Relaxed structures from a DFT study of a Ga vacancy near the interface of Al2O3 on GaN(0001)

They can include metastable forms and reference structures, such as a clean host or a free molecule. Learned potentials proposed many of the starting structures, and made any amorphous part.

A periodic cell (Al104Ga149H8N150O158, charge -3), relaxed in HSE06:
569
Lattice="11.037 11.47 0 -11.92 11.47 0 -0.3313 -0.3754 23.6772" pbc="T T T"
N -3.644 5.477 0.045
N 0.776 10.072 0.017
N -4.061 16.967 0.041
N 0.348 21.56 0.05
N 2.528 4.002 0.052
N -0.541 4.775 0.074
N -4.538 8.549 0.147
N 6.956 8.547 0.15
N -3.18 13.926 0.109
N 8.278 13.909 0.124
N 2.066 15.466 0.088
N -0.974 16.257 0.131
N 0.331 1.684 0.188
N 4.745 6.259 0.17
N 1.67 7.054 0.232
N 3.885 9.348 0.157
N -7.583 9.362 0.192
N -5.39 11.641 0.233
N 6.083 11.631 0.227
N -0.119 13.153 0.185
N 4.285 17.729 0.177
N -1.463 7.821 0.288
N -2.346 10.885 0.259
N 9.148 10.883 0.286
N 1.233 18.532 0.265
N -1.879 19.301 0.296
Ga -1.014 3.012 0.749
Ga 2.523 10.607 0.725
Ga 4.692 12.932 0.667
Ga -6.762 12.956 0.679
Ga -9.766 13.67 0.692
Ga 1.703 13.65 0.701
Ga -4.565 15.207 0.675
Ga 6.89 15.193 0.679
Ga -7.616 15.933 0.745
Ga 1.205 5.232 0.761
Ga -1.913 5.985 0.779
Ga -4.937 6.742 0.769
Ga 3.464 7.563 0.805
Ga 0.32 8.343 0.811
Ga -5.819 9.828 0.829
Ga 5.646 9.816 0.808
Ga -8.935 10.631 0.752
Ga -0.53 11.325 0.773
Ga -3.626 12.199 0.844
Ga -1.45 14.476 0.774
Ga 3.852 15.931 0.758
Ga 0.775 16.711 0.812
Ga -2.349 17.474 0.81
Ga -5.371 18.215 0.774
Ga 3.032 19.043 0.831
Ga -0.105 19.829 0.844
Ga -0.961 22.811 0.804
Ga -2.811 9.08 0.873
Ga 8.676 9.08 0.888
Ga 7.842 12.188 0.857
N 2.112 2.205 2.663
N -0.98 2.972 2.702
N 4.306 4.492 2.704
N 1.224 5.261 2.708
N -1.873 6.01 2.73
N -4.956 6.789 2.725
N 6.531 6.789 2.728
N 3.434 7.562 2.735
N 0.346 8.33 2.741
N 5.645 9.854 2.743
N -8.938 10.628 2.714
N 2.535 10.621 2.685
N -0.532 11.379 2.714
N 10.953 11.378 2.742
N -6.736 12.918 2.667
N 4.737 12.91 2.654
N 1.666 13.675 2.665
N -1.421 14.45 2.721
N -4.524 15.205 2.675
N 6.944 15.196 2.671
N 3.859 15.962 2.716
N -2.766 9.096 2.791
N 8.723 9.093 2.807
N -5.836 9.862 2.762
N -3.638 12.171 2.768
N 7.842 12.159 2.778
N 0.784 16.738 2.751
N -2.308 17.49 2.757
N 2.993 19.039 2.764
N -0.088 19.806 2.776
Ga -8.489 12.416 3.35
Ga 2.984 12.404 3.333
Ga -6.282 14.693 3.337
Ga 5.192 14.683 3.335
Ga 0.353 1.707 3.355
Ga 2.545 3.985 3.352
Ga -0.537 4.752 3.367
Ga -3.641 5.5 3.352
Ga 4.758 6.276 3.353
Ga 1.666 7.044 3.372
Ga -1.426 7.803 3.371
Ga -4.527 8.571 3.402
Ga 6.951 8.573 3.402
Ga -7.609 9.363 3.384
Ga 3.863 9.356 3.356
Ga 0.788 10.111 3.381
Ga -2.304 10.889 3.384
Ga 9.178 10.888 3.402
Ga -5.412 11.66 3.373
Ga 6.059 11.654 3.364
Ga -0.091 13.167 3.353
Ga -3.195 13.958 3.375
Ga 8.284 13.958 3.362
Ga 2.104 15.446 3.369
Ga -0.979 16.223 3.397
Ga -4.081 16.973 3.367
Ga 4.321 17.745 3.367
Ga 1.232 18.518 3.407
Ga -1.862 19.278 3.399
Ga 0.355 21.589 3.411
N 0.355 1.701 5.31
N -2.732 2.478 5.311
N 2.548 3.991 5.304
N -0.526 4.752 5.308
N -3.63 5.523 5.296
N 4.765 6.296 5.298
N 1.671 7.049 5.304
N -1.414 7.816 5.308
N -4.515 8.595 5.335
N 6.975 8.595 5.339
N -7.606 9.363 5.332
N 3.877 9.363 5.292
N 0.788 10.119 5.311
N -2.296 10.897 5.317
N 9.194 10.889 5.344
N -5.4 11.66 5.319
N 6.083 11.659 5.307
N -8.492 12.415 5.308
N 2.988 12.42 5.281
N -0.089 13.177 5.3
N -3.177 13.95 5.327
N -6.273 14.704 5.295
N 5.205 14.701 5.289
N 2.104 15.462 5.323
N -0.971 16.229 5.346
N -4.065 16.995 5.314
N 4.323 17.767 5.315
N -1.848 19.286 5.345
N 1.231 18.52 5.351
N 0.351 21.583 5.352
Ga 4.315 4.514 5.934
Ga -1.856 6.031 5.948
Ga 3.431 7.579 5.946
Ga 4.746 12.924 5.948
Ga 3.882 15.976 5.937
Ga -0.079 -0.07 5.996
Ga 2.108 2.219 5.982
Ga -0.964 2.978 5.972
Ga -4.065 3.746 5.95
Ga 1.23 5.277 5.979
Ga -4.936 6.805 5.957
Ga 6.53 6.804 5.953
Ga -8.034 7.573 5.968
Ga 0.353 8.33 5.976
Ga -2.727 9.104 5.957
Ga 8.751 9.101 5.977
Ga -5.834 9.877 5.976
Ga 5.635 9.876 5.954
Ga -8.924 10.638 5.987
Ga 2.552 10.636 5.952
Ga -0.528 11.394 5.977
Ga -3.625 12.156 5.971
Ga 7.854 12.165 5.958
Ga -6.728 12.928 5.957
Ga 1.667 13.673 5.977
Ga -1.403 14.437 5.985
Ga -4.51 15.217 5.96
Ga 0.792 16.736 6.001
Ga -2.304 17.501 5.975
Ga -0.087 19.798 6
N 2.106 2.219 7.94
N -0.95 2.962 7.923
N -4.053 3.748 7.891
N 4.321 4.533 7.873
N 1.229 5.275 7.918
N -1.85 6.018 7.869
N -4.921 6.833 7.894
N 6.554 6.83 7.89
N -8.032 7.583 7.915
N 3.447 7.601 7.869
N 0.367 8.339 7.892
N -2.716 9.128 7.875
N -5.838 9.896 7.918
N 5.657 9.898 7.891
N -8.929 10.636 7.934
N 2.57 10.653 7.867
N -11.977 11.389 7.949
N -0.524 11.407 7.902
N -3.629 12.159 7.919
N 7.875 12.159 7.903
N -6.738 12.937 7.901
N 4.749 12.937 7.885
N 1.667 13.684 7.928
N -1.391 14.442 7.938
N -4.501 15.228 7.906
N 3.887 15.997 7.877
N -2.301 17.507 7.921
N -3.134 20.576 7.922
N 0.792 16.746 7.969
N -0.074 19.793 7.952
Ga -2.723 2.475 8.546
Ga -3.601 5.546 8.549
Ga -6.68 6.312 8.511
Ga 4.764 6.336 8.502
Ga -4.463 8.636 8.538
Ga 6.991 8.632 8.511
Ga 3.868 9.384 8.527
Ga 6.091 11.69 8.537
Ga -3.172 13.937 8.54
Ga -6.285 14.725 8.513
Ga 5.211 14.715 8.508
Ga 0.351 1.696 8.629
Ga 2.567 4.022 8.559
Ga -0.543 4.771 8.56
Ga 1.676 7.094 8.627
Ga -1.39 7.819 8.572
Ga -7.594 9.371 8.564
Ga -10.674 10.099 8.619
Ga 0.81 10.109 8.607
Ga -2.265 10.888 8.574
Ga 9.208 10.9 8.576
Ga -5.404 11.688 8.576
Ga -8.49 12.419 8.586
Ga 2.99 12.401 8.589
Ga -0.079 13.138 8.638
Ga 2.146 15.453 8.552
Ga -1.001 16.232 8.584
Ga -4.072 17.018 8.562
Ga 1.262 18.538 8.595
Ga -1.838 19.273 8.589
N -6.657 6.332 10.437
N 4.842 6.351 10.417
N -1.569 7.75 10.398
N 7.029 8.693 10.44
N 0.893 10.278 10.435
N -6.281 14.743 10.441
N 5.212 14.74 10.433
N -2.714 2.473 10.486
N 2.619 3.974 10.513
N -0.556 4.745 10.523
N -3.653 5.513 10.491
N 1.847 6.954 10.482
N -4.492 8.706 10.465
N -7.614 9.377 10.508
N 3.898 9.418 10.459
N -2.249 10.916 10.521
N 9.247 10.909 10.522
N -5.444 11.746 10.532
N 6.101 11.744 10.473
N -8.515 12.399 10.54
N 3.021 12.459 10.533
N -3.17 13.953 10.474
N 2.182 15.472 10.51
N -4.079 17.025 10.525
N -1.822 19.248 10.544
N 0.339 1.661 10.627
N -10.66 10.038 10.583
N -0.089 13.179 10.62
N -1.023 16.255 10.557
N 1.295 18.521 10.584
Ga -4.066 3.739 11.05
Ga 1.248 5.305 11.02
Ga 5.654 9.955 11.027
Ga -4.518 15.21 11.04
Ga 0.808 16.704 11.008
Ga 4.381 4.602 11.052
Ga -1.865 6.095 11.129
Ga -4.89 6.89 11.055
Ga 6.539 6.906 11.075
Ga -7.936 7.587 11.136
Ga 3.467 7.629 11.059
Ga -2.615 9.1 11.079
Ga 8.803 9.139 11.085
Ga -5.827 9.934 11.08
Ga 4.753 12.999 11.14
Ga -1.432 14.431 11.129
Ga 3.964 16.038 11.077
Ga 2.124 2.236 11.166
Ga -0.994 2.984 11.172
Ga -8.921 10.621 11.212
Ga 2.532 10.635 11.181
Ga -0.442 11.245 11.236
Ga -3.614 12.151 11.162
Ga 7.869 12.167 11.181
Ga -6.791 13.025 11.184
Ga 1.697 13.69 11.193
Ga -11.965 11.304 11.29
Ga -2.365 17.517 11.266
Ga -0.073 19.726 11.258
H -3.621 12.138 12.701
H 7.925 12.102 12.725
O 6.64 7.459 12.838
O 0.687 16.541 12.845
O 1.121 5.018 12.857
O -4.806 7.353 12.851
O -7.495 7.458 12.944
O 3.985 7.607 12.857
O -2.338 8.987 12.947
O -6.107 9.947 12.906
O 5.429 10.108 12.851
O 6.857 14.837 12.873
O -4.588 14.853 12.867
O 4.323 16.181 12.945
O -7.062 16.3 12.907
O -2.779 20.486 12.922
O 1.844 2.394 13.01
O -2.335 6.152 12.967
O 4.486 13.266 12.963
O -7.221 13.515 12.966
O -8.877 10.812 13.102
O -0.151 10.769 13.079
O 2.625 10.914 13.083
O 1.425 13.985 13.057
O -1.515 14.53 13.072
O -2.862 17.656 13.134
O -0.638 22.232 13.097
O -1.1 3.083 13.157
O -0.163 19.365 13.183
Al -3.251 7.67 13.646
Al -6.276 14.827 13.744
Al -3.726 19.208 13.659
Al 0.594 3.554 13.8
Al 4.177 6.168 13.844
O 0.023 7.696 13.79
Al -6.07 8.334 13.841
Al 5.35 8.514 13.778
Al 5.174 14.719 13.758
Al 0.075 15.097 13.772
Al 4.254 11.07 13.862
Al -3.176 14.395 13.882
Al 0.45 17.882 13.948
Al -2.812 3.048 13.964
Al 0.968 6.332 14.039
Al -0.752 9.288 13.951
Al -7.284 10.798 13.967
Al 3.684 17.498 13.984
Al -1.3 20.746 14.065
Al -10.304 11.191 14.313
Al 1.218 11.166 14.324
Al -8.913 13.834 14.381
Al -1.803 5.745 14.581
Al 2.34 13.9 14.583
O 2.616 6.121 14.696
O -3.213 12.813 14.715
O 7.035 8.69 14.85
O 8.249 12.948 14.842
O -0.716 16.757 14.817
O 2.046 17.687 14.796
O -0.168 5.077 14.894
O -4.52 8.627 14.905
O 4.34 9.554 14.934
Al -2.565 17.247 14.899
O -7.201 9.339 15.003
O -6.36 11.922 14.969
O -7.698 15.032 15.003
O 3.665 15.028 15.024
O -2.767 4.399 15.102
O -6.183 6.717 15.111
O 5.13 6.96 15.071
O 5.133 12.012 15.073
O 0.012 12.31 15.147
O -2.254 19.133 15.113
O 0.469 0.821 15.203
O -2.321 7.31 15.199
O -1.958 10.226 15.178
O 9.487 10.343 15.22
O -8.825 12.2 15.195
O 2.62 12.266 15.238
O -5.193 14.445 15.206
O -2.92 15.528 15.172
O 0.295 21.146 15.246
O 1.526 3.111 15.316
O 0.789 9.72 15.288
Al -1.726 11.963 15.324
O 6.234 14.522 15.269
Al 9.756 12.079 15.384
O 0.874 14.676 15.387
Al -4.865 12.646 15.548
Al 6.604 12.734 15.656
O -4.378 17.443 15.681
Al -3.475 9.703 15.879
Al 8.021 9.703 15.94
Al 6.553 7.394 16.116
Al -4.931 7.414 16.335
Al -4.433 15.707 16.285
Al 2.636 6.528 16.404
Al -4.071 4.336 16.453
O -4.171 11.167 16.485
Al -7.403 12.312 16.473
Al 4.065 12.325 16.52
Al 1.957 17.946 16.547
Al 0.753 2.064 16.637
O 0.906 6.69 16.602
Al 4.131 9.226 16.603
O 7.291 11.14 16.57
Al 0.169 13.427 16.639
Al -0.612 16.495 16.609
Al 0.022 5.179 16.694
Al -7.446 9.157 16.69
Al -7.57 15.403 16.721
O -1.06 1.613 16.821
O 2.729 8.222 16.794
Al 0.925 8.794 16.778
O -1.59 12.878 16.825
Al 3.841 15.383 16.758
O -8.933 8.213 16.866
O 0.297 17.904 16.944
Al 0.539 20.624 16.9
O -3.954 6.088 16.973
O -2.187 17.297 16.963
Al -2.28 19.082 17.017
Al -2.161 7.446 17.054
O 8.016 8.331 17.082
O -1.491 5.801 17.175
O -3.556 8.56 17.193
O -5.772 12.892 17.17
O 5.713 12.93 17.266
O -8.093 13.821 17.299
O 3.327 13.8 17.32
O 3.23 5.197 17.398
O -6.231 8.074 17.41
O 5.385 8.125 17.353
O -0.802 8.666 17.364
O -5.991 15.971 17.361
O 2.76 16.664 17.443
O -1.133 20.373 17.442
O -7.523 10.76 17.455
O 3.998 10.771 17.482
O -0.503 14.996 17.523
O 5.381 15.801 17.456
O 0.277 3.683 17.553
O -2.952 3.763 17.767
O -3.402 15.275 17.767
Al -4.761 11.82 18.03
Al -2.346 13.903 18.012
Al -1.946 2.416 18.067
Al 6.693 11.819 18.095
O 1.053 12.843 18.123
O -10.368 12.871 18.151
O 1.486 9.721 18.404
O -9.922 9.867 18.494
Al -2.554 5.366 18.649
O -3.424 12.632 18.738
Al -2.857 16.814 18.688
O 8.075 12.599 18.768
Al 5.057 7.692 19.042
Al -1.245 9.247 18.997
Al 2.791 13.742 18.997
Al -8.607 13.779 18.983
O -2.216 18.691 18.999
O -1.96 7.194 19.113
Al -6.452 7.648 19.11
Al 1.066 11.349 19.113
Al -1.644 20.763 19.122
O -5.563 10.764 19.202
O -0.658 10.976 19.179
Al -10.379 11.457 19.227
Al 5.389 16.047 19.235
Al -6.032 16.109 19.182
O 5.906 10.772 19.269
O -1.064 22.484 19.313
Al 0.323 3.489 19.399
O 2.178 3.664 19.435
Al 2.909 5.329 19.359
O 4.637 6.017 19.384
O 1.579 6.595 19.383
O 3.713 8.788 19.448
O -2.785 10.114 19.432
O 8.696 10.1 19.401
Al -7.38 10.646 19.36
Al 4.077 10.623 19.365
Al -0.167 14.919 19.401
O 1.648 15.129 19.36
Al 2.452 16.763 19.395
O -0.889 2.184 19.483
O -7.758 8.813 19.457
O -1.37 13.634 19.507
O -1.229 16.42 19.467
O 4.166 17.451 19.456
O 1.221 18.11 19.484
O -0.872 4.896 19.598
Al 1.873 8.4 19.613
O 2.905 12.013 19.595
O -8.506 12.064 19.627
Al -2.064 11.925 19.66
Al 9.44 11.959 19.712
O -7.087 14.734 19.677
O 4.295 14.697 19.735
O -4.387 16.67 19.698
Al 1.483 19.917 19.668
O -4.007 5.089 19.762
Al -0.335 6.644 19.83
Al -4.369 9.64 19.831
Al -0.645 18.127 19.816
O 6.477 8.086 19.947
Al 7.116 9.666 19.874
O -5.013 8.064 19.95
O 0.034 8.466 20.055
O -0.335 19.968 20.089
O 1.084 11.126 21.09
O -10.337 11.192 21.148
O 0.538 3.592 21.318
O 3.037 5.17 21.297
O -7.492 10.612 21.335
O 3.938 10.597 21.322
O 0.063 15.077 21.326
O 2.561 16.583 21.321
O 1.988 8.595 21.439
O -2.601 12.089 21.404
O 8.873 12.094 21.427
O 6.25 13.518 21.372
O -5.181 13.559 21.355
O -9.457 8.654 21.487
O -6.118 16.249 21.533
O -2.559 3.812 21.611
O -0.714 6.33 21.593
O -4.27 9.736 21.616
O 7.239 9.742 21.643
O 2.889 13.708 21.554
O -8.49 13.752 21.56
Al -6.671 14.411 21.556
Al 4.754 14.376 21.58
O -2.966 15.326 21.588
O 5.311 16.204 21.571
O -1.147 17.786 21.561
Al -3.92 5.086 21.656
O -3.504 6.884 21.742
O -6.682 7.62 21.746
O 4.819 7.631 21.747
Al 0.423 9.544 21.737
Al -8.741 11.924 21.681
Al 2.656 11.881 21.652
Al -4.323 16.597 21.651
O -3.903 18.387 21.726
Al 2.244 3.645 21.824
Al -0.904 4.51 21.822
O -1.477 9.239 21.775
O -1.889 20.729 21.759
Al 0.031 21.068 21.784
Al -4.874 8.051 21.887
Al 6.617 8.058 21.894
Al -3.567 13.593 21.898
Al 7.866 13.585 21.922
Al 1.76 15.087 21.878
Al -1.327 15.991 21.927
Al 4.473 5.892 21.992
Al -7.826 8.998 22.015
Al 3.617 8.969 21.971
Al 4.001 17.342 21.993
Al -1.898 7.511 22.14
Al -2.742 10.456 22.11
Al 8.757 10.465 22.147
Al -2.297 18.993 22.15
H -0.017 1.289 22.847
H -0.476 12.766 22.843
H 1.333 6.713 22.892
H -5.688 11.231 22.892
H 5.789 11.234 22.885
H 0.9 18.183 22.924
N 2.623 11.961 23.639
N -8.828 11.98 23.654
N -6.657 14.335 23.655
N 4.786 14.316 23.657
